Relaxed structures: R-3m Bi4Se3(0001) on Cmcm ZrSi2(010)

5 cells of Bi4Se3(0001) on 6 of ZrSi2(010), with [10-10] along [100]; the film is strained by +2.8% and −0.5% in the plane and −1.7% along its normal. The learned potential PET-MAD placed the film on the substrate, for up to three pairs of terminations. DFT then relaxed up to 6 Å on each side of the interface, with the rest of the substrate held and the rest of the film rigid, and the same atoms of each slab alone.

The interface (20 Bi, 15 Se, 48 Si and 24 Zr atoms), relaxed in r2SCAN+rVV10:
107
Lattice="0 7.3641 0 -10.9909 -3.682 0 0 0 40.32" pbc="T T F"
Si -10.08 -1.846 7.198
Si -6.416 -1.846 7.198
Si -8.241 0.001 7.199
Si -4.578 0.001 7.199
Si -0.914 0.001 7.199
Si -10.08 1.836 7.198
Si -6.416 1.836 7.198
Si -2.753 1.836 7.198
Si -8.241 3.683 7.199
Si -4.578 3.683 7.199
Si -0.914 3.683 7.199
Si -2.753 5.518 7.198
Zr -8.245 -1.844 9.373
Zr -8.245 1.838 9.373
Zr -4.581 1.838 9.373
Zr -0.917 1.838 9.373
Zr -4.581 5.52 9.373
Zr -0.917 5.52 9.373
Si -10.076 -0.002 10.114
Si -6.413 -0.002 10.114
Si -2.749 -0.002 10.114
Si -10.076 3.68 10.114
Si -6.413 3.68 10.114
Si -2.749 3.68 10.114
Si -8.243 0 11.673
Si -4.58 0 11.673
Si -0.916 0 11.673
Si -8.243 3.682 11.673
Si -4.58 3.682 11.673
Si -0.916 3.682 11.673
Zr -10.075 -1.841 12.468
Zr -6.411 -1.841 12.468
Zr -10.075 1.841 12.468
Zr -6.411 1.841 12.468
Zr -2.748 1.841 12.468
Zr -2.748 5.523 12.468
Si -8.243 -1.841 14.606
Si -10.075 0 14.604
Si -6.411 0 14.604
Si -2.748 0 14.604
Si -8.243 1.841 14.606
Si -4.58 1.841 14.606
Si -0.916 1.841 14.606
Si -10.075 3.682 14.604
Si -6.411 3.682 14.604
Si -2.748 3.682 14.604
Si -4.58 5.523 14.606
Si -0.916 5.523 14.606
Zr -8.242 0.005 16.744
Zr -4.57 -0.003 16.743
Zr -8.249 3.679 16.738
Zr -0.92 3.678 16.746
Zr -0.915 -0.001 16.752
Zr -4.586 3.684 16.757
Si -10.087 -1.836 17.585
Si -6.41 -1.841 17.575
Si -10.071 1.838 17.578
Si -6.415 1.846 17.571
Si -2.746 1.846 17.58
Si -2.755 5.518 17.608
Si -8.242 -1.834 19.097
Si -8.242 1.824 19.114
Si -4.578 1.817 19.12
Si -0.928 1.883 19.149
Si -0.908 5.482 19.138
Si -4.597 5.542 19.15
Zr -10.07 0.001 19.79
Zr -6.403 0.002 19.763
Zr -2.712 -0.024 19.843
Zr -2.811 3.702 19.842
Zr -10.067 3.676 19.891
Zr -6.439 3.679 19.904
Se -0.81 0.121 21.931
Se -4.758 3.527 21.983
Se -8.299 3.807 22.079
Se -6.503 0.029 22.391
Se -10.392 0.186 22.39
Bi -2.472 5.267 22.445
Bi -3.809 0.693 22.583
Bi -8.459 1.598 23.873
Bi -10.601 -2.13 24.098
Bi -6.14 5.028 24.11
Se -8.347 -1.045 25.631
Se -1.685 2.532 25.589
Se -10.547 2.658 25.635
Se -4.19 -1.171 25.703
Se -6.242 2.614 25.677
Bi -10.611 0.118 27.484
Bi -6.215 0.118 27.484
Bi -1.819 0.118 27.484
Bi -8.413 3.8 27.484
Bi -4.017 3.8 27.484
Se -10.61 -2.371 28.96
Se -8.411 1.311 28.96
Se -4.015 1.311 28.96
Se -6.213 4.993 28.96
Se -1.817 4.993 28.96
Bi -8.409 -1.2 31.485
Bi -4.013 -1.2 31.485
Bi -10.607 2.482 31.485
Bi -6.211 2.482 31.485
Bi -1.814 2.482 31.485
Bi -10.608 -0.003 33.206
Bi -6.212 -0.003 33.206
Bi -1.816 -0.003 33.206
Bi -8.41 3.679 33.206
Bi -4.014 3.679 33.206

The strained slab of R-3m Bi4Se3(0001) alone (20 Bi and 15 Se atoms), relaxed in r2SCAN+rVV10:
35
Lattice="0 7.3641 0 -10.9909 -3.682 0 0 0 24" pbc="T T F"
Se -10.64 0.222 6.589
Se -6.243 0.222 6.589
Se -1.847 0.222 6.589
Se -8.442 3.904 6.589
Se -4.045 3.904 6.589
Bi -10.641 -2.249 8.021
Bi -8.443 1.433 8.021
Bi -4.047 1.433 8.021
Bi -6.245 5.115 8.021
Bi -1.849 5.115 8.021
Se -8.445 -1.062 9.893
Se -4.049 -1.062 9.893
Se -10.644 2.62 9.893
Se -6.247 2.62 9.893
Se -1.851 2.62 9.893
Bi -10.649 0.143 11.689
Bi -6.253 0.143 11.689
Bi -1.857 0.143 11.689
Bi -8.451 3.825 11.689
Bi -4.055 3.825 11.689
Se -10.648 -2.347 13.164
Se -8.45 1.335 13.164
Se -4.053 1.335 13.164
Se -6.251 5.017 13.164
Se -1.855 5.017 13.164
Bi -8.447 -1.175 15.689
Bi -4.051 -1.175 15.689
Bi -10.645 2.507 15.689
Bi -6.249 2.507 15.689
Bi -1.853 2.507 15.689
Bi -10.646 0.021 17.41
Bi -6.25 0.021 17.41
Bi -1.854 0.021 17.41
Bi -8.448 3.703 17.41
Bi -4.052 3.703 17.41

The interface (20 Bi, 15 Se, 48 Si and 24 Zr atoms), relaxed in r2SCAN+rVV10:
107
Lattice="0 7.3641 0 -10.9909 -3.682 0 0 0 40.32" pbc="T T F"
Si -10.08 -1.846 7.275
Si -6.416 -1.846 7.275
Si -8.241 0.001 7.276
Si -4.578 0.001 7.276
Si -0.914 0.001 7.276
Si -10.08 1.836 7.275
Si -6.416 1.836 7.275
Si -2.753 1.836 7.275
Si -8.241 3.683 7.276
Si -4.578 3.683 7.276
Si -0.914 3.683 7.276
Si -2.753 5.518 7.275
Zr -8.245 -1.844 9.449
Zr -8.245 1.838 9.449
Zr -4.581 1.838 9.449
Zr -0.917 1.838 9.449
Zr -4.581 5.52 9.449
Zr -0.917 5.52 9.449
Si -10.076 -0.002 10.191
Si -6.413 -0.002 10.191
Si -2.749 -0.002 10.191
Si -10.076 3.68 10.191
Si -6.413 3.68 10.191
Si -2.749 3.68 10.191
Si -8.243 0 11.75
Si -4.58 0 11.75
Si -0.916 0 11.75
Si -8.243 3.682 11.75
Si -4.58 3.682 11.75
Si -0.916 3.682 11.75
Zr -10.075 -1.841 12.545
Zr -6.411 -1.841 12.545
Zr -10.075 1.841 12.545
Zr -6.411 1.841 12.545
Zr -2.748 1.841 12.545
Zr -2.748 5.523 12.545
Si -8.243 -1.841 14.683
Si -10.075 0 14.681
Si -6.411 0 14.681
Si -2.748 0 14.681
Si -8.243 1.841 14.683
Si -4.58 1.841 14.683
Si -0.916 1.841 14.683
Si -10.075 3.682 14.681
Si -6.411 3.682 14.681
Si -2.748 3.682 14.681
Si -4.58 5.523 14.683
Si -0.916 5.523 14.683
Zr -8.24 -0.012 16.825
Zr -4.575 0.006 16.823
Zr -0.917 0.018 16.813
Zr -8.241 3.7 16.818
Zr -4.589 3.685 16.825
Zr -0.917 3.67 16.823
Si -10.07 1.858 17.566
Si -6.387 1.855 17.635
Si -2.776 5.544 17.619
Si -10.072 -1.859 17.736
Si -6.42 -1.845 17.716
Si -2.737 1.829 17.712
Si -8.252 1.859 19.105
Si -0.908 5.548 19.075
Si -8.25 -1.859 19.318
Si -4.588 1.842 19.257
Si -0.904 1.819 19.306
Si -4.566 5.531 19.262
Zr -10.079 0.049 19.802
Zr -6.439 0.028 19.817
Zr -2.715 3.711 19.777
Zr -6.401 3.676 19.937
Zr -2.744 -0.017 19.967
Zr -10.072 3.612 20.008
Bi -1.026 5.625 21.932
Bi -8.044 2.019 22.001
Bi -5.698 -1.31 22.447
Bi -3.364 2.384 22.445
Bi -10.061 -1.313 22.588
Bi -3.201 -0.275 23.848
Bi -5.839 3.399 23.881
Bi -10.085 3.435 24.021
Bi -7.819 -0.186 24.318
Bi -1.274 3.536 24.339
Se -7.859 -2.492 26.35
Se -5.605 1.173 26.419
Se -1.231 1.199 26.361
Se -3.496 4.856 26.427
Se -10.039 1.172 26.457
Bi -10.056 -1.301 27.932
Bi -5.66 -1.301 27.932
Bi -7.858 2.381 27.932
Bi -3.461 2.381 27.932
Bi -1.263 6.063 27.932
Se -7.856 -0.106 29.727
Se -3.459 -0.106 29.727
Se -10.054 3.576 29.727
Se -5.657 3.576 29.727
Se -1.261 3.576 29.727
Bi -7.855 -2.591 31.6
Bi -10.053 1.091 31.6
Bi -5.657 1.091 31.6
Bi -1.261 1.091 31.6
Bi -3.459 4.773 31.6
Se -10.055 -1.383 33.033
Se -5.658 -1.383 33.033
Se -7.856 2.299 33.033
Se -3.46 2.299 33.033
Se -1.262 5.981 33.033

The strained slab of R-3m Bi4Se3(0001) alone (20 Bi and 15 Se atoms), relaxed in r2SCAN+rVV10:
35
Lattice="0 7.3641 0 -10.9909 -3.682 0 0 0 24" pbc="T T F"
Bi -10.036 -1.149 6.63
Bi -5.64 -1.149 6.63
Bi -7.838 2.533 6.63
Bi -3.442 2.533 6.63
Bi -1.243 6.215 6.63
Bi -7.838 0.052 8.322
Bi -3.441 0.052 8.322
Bi -10.036 3.734 8.322
Bi -5.64 3.734 8.322
Bi -1.243 3.734 8.322
Se -7.833 -2.473 10.817
Se -10.031 1.209 10.817
Se -5.635 1.209 10.817
Se -1.239 1.209 10.817
Se -3.437 4.891 10.817
Bi -10.038 -1.271 12.311
Bi -5.641 -1.271 12.311
Bi -7.84 2.411 12.311
Bi -3.443 2.411 12.311
Bi -1.245 6.093 12.311
Se -7.838 -0.076 14.105
Se -3.441 -0.076 14.105
Se -10.036 3.606 14.105
Se -5.639 3.606 14.105
Se -1.243 3.606 14.105
Bi -7.837 -2.561 15.979
Bi -10.036 1.121 15.979
Bi -5.639 1.121 15.979
Bi -1.243 1.121 15.979
Bi -3.441 4.803 15.979
Se -10.037 -1.353 17.411
Se -5.64 -1.353 17.411
Se -7.838 2.329 17.411
Se -3.442 2.329 17.411
Se -1.244 6.011 17.411

The interface (20 Bi, 15 Se, 48 Si and 24 Zr atoms), relaxed in r2SCAN+rVV10:
107
Lattice="0 7.3641 0 -10.9909 -3.682 0 0 0 40.32" pbc="T T F"
Si -8.246 -1.843 7.201
Si -8.246 1.839 7.201
Si -4.582 1.839 7.201
Si -0.919 1.839 7.201
Si -4.582 5.521 7.201
Si -0.919 5.521 7.201
Zr -10.078 -0.001 7.79
Zr -6.414 -0.001 7.79
Zr -2.751 -0.001 7.79
Zr -10.078 3.681 7.79
Zr -6.414 3.681 7.79
Zr -2.751 3.681 7.79
Si -10.075 -1.84 9.904
Si -6.412 -1.84 9.904
Si -8.245 0.001 9.907
Si -4.581 0.001 9.907
Si -0.918 0.001 9.907
Si -10.075 1.842 9.904
Si -6.412 1.842 9.904
Si -2.748 1.842 9.904
Si -8.245 3.683 9.907
Si -4.581 3.683 9.907
Si -0.918 3.683 9.907
Si -2.748 5.524 9.904
Zr -8.243 -1.841 12.055
Zr -8.243 1.841 12.055
Zr -4.58 1.841 12.055
Zr -0.916 1.841 12.055
Zr -4.58 5.523 12.055
Zr -0.916 5.523 12.055
Si -10.075 0 12.85
Si -6.411 0 12.85
Si -2.748 0 12.85
Si -10.075 3.682 12.85
Si -6.411 3.682 12.85
Si -2.748 3.682 12.85
Si -8.243 0 14.391
Si -4.58 0 14.391
Si -0.916 0 14.391
Si -8.243 3.682 14.391
Si -4.58 3.682 14.391
Si -0.916 3.682 14.391
Zr -10.075 -1.841 15.186
Zr -6.411 -1.841 15.186
Zr -10.075 1.841 15.186
Zr -6.411 1.841 15.186
Zr -2.748 1.841 15.186
Zr -2.748 5.523 15.186
Si -6.424 0.002 17.338
Si -2.727 0.001 17.333
Si -8.261 -1.83 17.364
Si -10.097 0.003 17.362
Si -8.252 1.835 17.357
Si -4.576 1.836 17.352
Si -0.904 1.835 17.357
Si -10.051 3.682 17.364
Si -6.42 3.688 17.361
Si -2.736 3.686 17.36
Si -4.579 5.532 17.354
Si -0.897 5.532 17.361
Zr -4.576 -0.024 19.437
Zr -8.278 -0.022 19.499
Zr -0.879 -0.023 19.499
Zr -8.259 3.672 19.52
Zr -4.578 3.696 19.517
Zr -0.896 3.671 19.52
Si -6.417 1.83 19.808
Si -2.736 1.832 19.785
Si -6.432 -1.854 20.097
Si -2.723 5.517 20.101
Si -10.057 -1.844 20.512
Si -10.092 1.843 20.5
Se -6.448 -0.218 21.847
Se -2.706 -0.22 21.853
Se -7.982 3.219 22.299
Se -1.174 3.219 22.304
Se -4.572 3.8 22.45
Bi -9.493 0.041 22.566
Bi -10.658 3.716 22.569
Bi -4.576 1.475 24.026
Bi -6.778 5.019 24.008
Bi -2.379 5.031 24.009
Se -6.647 2.486 25.603
Se -2.521 2.485 25.601
Se -8.931 -1.326 25.707
Se -0.23 6.036 25.712
Se -4.581 -1.12 25.755
Bi -6.782 -0.025 27.505
Bi -2.386 -0.025 27.505
Bi -8.98 3.657 27.505
Bi -4.584 3.657 27.505
Bi -0.187 3.657 27.505
Se -8.978 1.168 28.981
Se -4.582 1.168 28.981
Se -0.186 1.168 28.981
Se -6.78 4.85 28.981
Se -2.384 4.85 28.981
Bi -8.976 -1.343 31.506
Bi -4.58 -1.343 31.506
Bi -6.778 2.339 31.506
Bi -2.381 2.339 31.506
Bi -0.183 6.021 31.506
Bi -6.779 -0.147 33.227
Bi -2.383 -0.147 33.227
Bi -8.977 3.535 33.227
Bi -4.581 3.535 33.227
Bi -0.185 3.535 33.227
